Relaxed crystal structures

YTiN (P63/mmc), relaxed in r2SCAN:
{"group": "P6_3/mmc", "cell": {"a": 3.209, "c": 21.697}, "sites": [["Y", "2a", 0, 0, 0], ["Y", "2b", 0, 0, 0.25], ["Ti", "4f", "1/3", "2/3", 0.1324], ["N", "4f", "1/3", "2/3", 0.6758]]}

YTiN (P4/nmm), relaxed in r2SCAN:
{"group": "P4/nmm", "origin": 2, "cell": {"a": 3.491, "c": 7.952}, "sites": [["Ti", "2c", 0.25, 0.25, 0.093], ["N", "2c", 0.25, 0.25, 0.3446], ["Y", "2c", 0.25, 0.25, 0.6499]]}

YTiN (C2), relaxed in r2SCAN:
{"group": "C2", "cell": {"a": 6.959, "b": 6.941, "c": 53.143, "beta": 90.01}, "sites": [["Ti", "2a", 0, 0.296, 0], ["Ti", "2a", 0, 0.7023, 0], ["N", "2a", 0, -0.0008, 0], ["Ti", "4c", 0.2033, -0.0008, 0.0284], ["Ti", "4c", 0.7968, -0.0009, 0.0284], ["N", "4c", 0.0001, 0.4991, 0.0285], ["Ti", "4c", 0.0001, 0.296, 0.0569], ["Ti", "4c", 0.0001, 0.7024, 0.0569], ["N", "4c", 0.0001, -0.0008, 0.057], ["Ti", "4c", 0.2043, -0.0008, 0.0857], ["Ti", "4c", 0.796, -0.0009, 0.0857], ["N", "4c", 0.0001, 0.499, 0.0854], ["Ti", "4c", 0.0002, 0.2961, 0.1144], ["Ti", "4c", 0.0002, 0.7024, 0.1144], ["N", "4c", 0.0003, -0.0007, 0.1134], ["Ti", "4c", 0.2053, -0.0011, 0.1419], ["Ti", "4c", 0.7953, -0.0011, 0.1419], ["N", "4c", 0.0001, 0.4991, 0.1431], ["Ti", "4c", 0.0004, 0.285, 0.1707], ["Ti", "4c", 0.0011, 0.7137, 0.1704], ["Y", "4c", 0.2457, -0.0002, 0.2098], ["Y", "4c", 0.7583, -0.0002, 0.2074], ["N", "4c", 0.0013, 0.253, 0.2091], ["N", "4c", 0.0013, 0.7459, 0.209], ["Y", "4c", -0.0001, 0.25, 0.2562], ["Y", "4c", -0.0004, 0.7484, 0.2531], ["N", "4c", 0.2499, -0.0005, 0.2555], ["Y", "4c", 0.2498, -0.001, 0.2997], ["Y", "4c", 0.7498, -0.0012, 0.3069], ["N", "4c", -0.0004, 0.2488, 0.3038], ["Y", "4c", -0.0003, 0.249, 0.3488], ["Y", "4c", -0.0003, 0.7488, 0.3563], ["N", "4c", 0.75, -0.0011, 0.3524], ["Y", "4c", 0.2499, -0.0011, 0.4054], ["Y", "4c", 0.7498, -0.0011, 0.398], ["N", "4c", -0.0002, 0.7491, 0.4015], ["Y", "4c", -0.0001, 0.249, 0.4545], ["Y", "4c", -0.0001, 0.7489, 0.4472], ["N", "4c", 0.25, -0.0011, 0.4509], ["Y", "4c", 0.25, -0.001, 0.4963], ["N", "2b", 0, 0.249, 0.5]]}

YTiN (P-3), relaxed in r2SCAN:
{"group": "P-3", "cell": {"a": 6.03, "c": 38.084}, "sites": [["N", "1a", 0, 0, 0], ["N", "3e", 0.5, 0, 0], ["Ti", "2d", "1/3", "2/3", 0.0306], ["Ti", "6g", 0.8332, 0.1666, 0.0305], ["Ti", "2d", "2/3", "1/3", 0.0945], ["Ti", "6g", 0.1673, 0.833, 0.0947], ["N", "2c", 0, 0, 0.1251], ["N", "6g", 0.4988, -0.0007, 0.1252], ["Ti", "2d", "1/3", "2/3", 0.1559], ["Ti", "6g", 0.8292, 0.1626, 0.1544], ["Y", "6g", 0.3328, -0.0017, 0.2308], ["N", "2c", 0, 0, 0.2665], ["N", "2d", "1/3", "2/3", 0.2665], ["N", "2d", "2/3", "1/3", 0.2666], ["Y", "6g", 0.6664, 0, 0.301], ["Y", "2c", 0, 0, 0.3871], ["Y", "2d", "1/3", "2/3", 0.387], ["Y", "2d", "2/3", "1/3", 0.3871], ["N", "6g", 0.6666, 0, 0.422], ["Y", "6g", 0.3333, -0.0001, 0.4571]]}

YTiN (Cmm2), relaxed in r2SCAN:
{"group": "Cmm2", "cell": {"a": 6.986, "b": 6.982, "c": 52.432}, "sites": [["Ti", "4e", 0, 0.2867, 0], ["N", "2a", 0, 0, 0.9959], ["Ti", "4d", 0.2026, 0, 0.0261], ["N", "2b", 0, 0.5, 0.027], ["Ti", "4e", 0, 0.2951, 0.0554], ["N", "2a", 0, 0, 0.0555], ["Ti", "4d", 0.203, 0, 0.0844], ["N", "2b", 0, 0.5, 0.0843], ["Ti", "4e", 0, 0.2972, 0.1131], ["N", "2a", 0, 0, 0.1132], ["Ti", "4d", 0.2031, 0, 0.142], ["N", "2b", 0, 0.5, 0.1419], ["Ti", "4e", 0, 0.297, 0.1707], ["N", "2a", 0, 0, 0.1708], ["Ti", "4d", 0.203, 0, 0.1995], ["N", "2b", 0, 0.5, 0.1996], ["Ti", "4e", 0, 0.2968, 0.2285], ["N", "2a", 0, 0, 0.2284], ["Ti", "4d", 0.2035, 0, 0.2574], ["N", "2b", 0, 0.5, 0.2571], ["Ti", "4e", 0, 0.2968, 0.2863], ["N", "2a", 0, 0, 0.2856], ["Ti", "4d", 0.2055, 0, 0.3143], ["N", "2b", 0, 0.5, 0.3154], ["Ti", "4e", 0, 0.2855, 0.3434], ["Y", "4d", 0.2435, 0, 0.3837], ["N", "4e", 0, 0.2522, 0.3813], ["Y", "4e", 0, 0.2511, 0.4299], ["N", "4d", 0.2496, 0, 0.4284], ["Y", "4d", 0.2499, 0, 0.4757], ["N", "4e", 0, 0.2499, 0.4752], ["Y", "4e", 0, 0.25, 0.5216], ["N", "4d", 0.2501, 0, 0.5219], ["Y", "4d", 0.25, 0, 0.5676], ["N", "4e", 0, 0.25, 0.5687], ["Y", "4e", 0, 0.25, 0.6137], ["N", "4d", 0.25, 0, 0.6156], ["Y", "4d", 0.25, 0, 0.6594], ["N", "4e", 0, 0.25, 0.663], ["Y", "4e", 0, 0.25, 0.7081], ["Y", "4d", 0.2501, 0, 0.757], ["Y", "4e", 0, 0.2501, 0.8082], ["Y", "4d", 0.2503, 0, 0.8586], ["Y", "4e", 0, 0.25, 0.9088], ["Y", "4d", 0.2369, 0, 0.9617]]}

YTiN (Cmcm), relaxed in r2SCAN:
{"group": "Cmcm", "cell": {"a": 3.204, "b": 12.231, "c": 4.953}, "sites": [["Y", "4c", 0, 0.1754, 0.25], ["Ti", "4c", 0, 0.4304, 0.25], ["N", "4c", 0, 0.8273, 0.25]]}

YTiN (P-421m), relaxed in r2SCAN:
{"group": "P-42_1m", "cell": {"a": 4.955, "c": 48.123}, "sites": [["Ti", "4e", 0.2971, 0.7971, 0.0157], ["N", "2c", 0, 0.5, 0.0157], ["Ti", "4e", 0.2975, 0.7975, 0.953], ["N", "2c", 0, 0.5, 0.953], ["Ti", "4e", 0.2973, 0.7973, 0.0783], ["N", "2c", 0, 0.5, 0.0783], ["Ti", "4e", 0.2954, 0.7954, 0.8902], ["N", "2c", 0, 0.5, 0.8903], ["Ti", "4e", 0.2976, 0.7976, 0.1418], ["N", "2c", 0, 0.5, 0.1406], ["Ti", "4e", 0.2881, 0.7881, 0.83], ["N", "2c", 0, 0.5, 0.8256], ["Y", "4e", 0.2639, 0.7639, 0.2111], ["Y", "4e", 0.25, 0.75, 0.7295], ["Y", "4e", 0.25, 0.75, 0.323], ["Y", "4e", 0.25, 0.75, 0.6243], ["Y", "4e", 0.25, 0.75, 0.4253], ["Y", "4e", 0.25, 0.75, 0.5249], ["N", "4e", 0.2499, 0.7499, 0.3717], ["N", "4e", 0.25, 0.75, 0.5765], ["N", "4e", 0.25, 0.75, 0.4745]]}

YTiN (Cmm2), relaxed in r2SCAN:
{"group": "Cmm2", "cell": {"a": 6.987, "b": 6.987, "c": 48.018}, "sites": [["Ti", "4e", 0, 0.2852, 0], ["Ti", "4d", 0.2052, 0, 0.0317], ["N", "2b", 0, 0.5, 0.0304], ["Ti", "4e", 0, 0.2971, 0.0621], ["N", "2a", 0, 0, 0.0631], ["Ti", "4d", 0.2037, 0, 0.0938], ["N", "2b", 0, 0.5, 0.0941], ["Ti", "4e", 0, 0.2971, 0.1255], ["N", "2a", 0, 0, 0.1254], ["Ti", "4d", 0.203, 0, 0.1569], ["N", "2b", 0, 0.5, 0.1569], ["Ti", "4e", 0, 0.2969, 0.1884], ["N", "2a", 0, 0, 0.1884], ["Ti", "4d", 0.2029, 0, 0.2199], ["N", "2b", 0, 0.5, 0.2199], ["Ti", "4e", 0, 0.2963, 0.2515], ["N", "2a", 0, 0, 0.2512], ["Ti", "4d", 0.2029, 0, 0.2831], ["N", "2b", 0, 0.5, 0.2822], ["Ti", "4e", 0, 0.2946, 0.3136], ["N", "2a", 0, 0, 0.3149], ["Ti", "4d", 0.2149, 0, 0.3453], ["Y", "4e", 0, 0.2562, 0.3889], ["N", "4d", 0.247, 0, 0.387], ["Y", "4d", 0.2491, 0, 0.4387], ["N", "4e", 0, 0.2509, 0.4384], ["Y", "4e", 0, 0.25, 0.4883], ["N", "4d", 0.2498, 0, 0.4898], ["Y", "4d", 0.25, 0, 0.5378], ["N", "4e", 0, 0.2501, 0.5416], ["Y", "4e", 0, 0.2501, 0.5907], ["Y", "4d", 0.2499, 0, 0.6434], ["Y", "4e", 0, 0.2498, 0.698], ["Y", "4d", 0.2499, 0, 0.7529], ["Y", "4e", 0, 0.2501, 0.8056], ["Y", "4d", 0.25, 0, 0.8583], ["N", "4e", 0, 0.2502, 0.8547], ["Y", "4e", 0, 0.2508, 0.9073], ["N", "4d", 0.2492, 0, 0.9066], ["Y", "4d", 0.2439, 0, 0.9569], ["N", "4e", 0, 0.2533, 0.9582]]}

YTiN (Pmmn), relaxed in r2SCAN:
{"group": "Pmmn", "origin": 2, "cell": {"a": 3.26, "b": 4.08, "c": 30.861}, "sites": [["Y", "2a", 0.25, 0.25, 0.0386], ["Y", "2a", 0.25, 0.25, 0.2905], ["Y", "2a", 0.25, 0.25, 0.5434], ["Y", "2a", 0.25, 0.25, 0.8762], ["Ti", "2a", 0.25, 0.25, 0.1887], ["Ti", "2a", 0.25, 0.25, 0.3921], ["Ti", "2a", 0.25, 0.25, 0.6429], ["Ti", "2a", 0.25, 0.25, 0.7761], ["N", "2b", 0.25, 0.75, 0.1799], ["N", "2b", 0.25, 0.75, 0.4012], ["N", "2b", 0.25, 0.75, 0.6514], ["N", "2b", 0.25, 0.75, 0.7678]]}
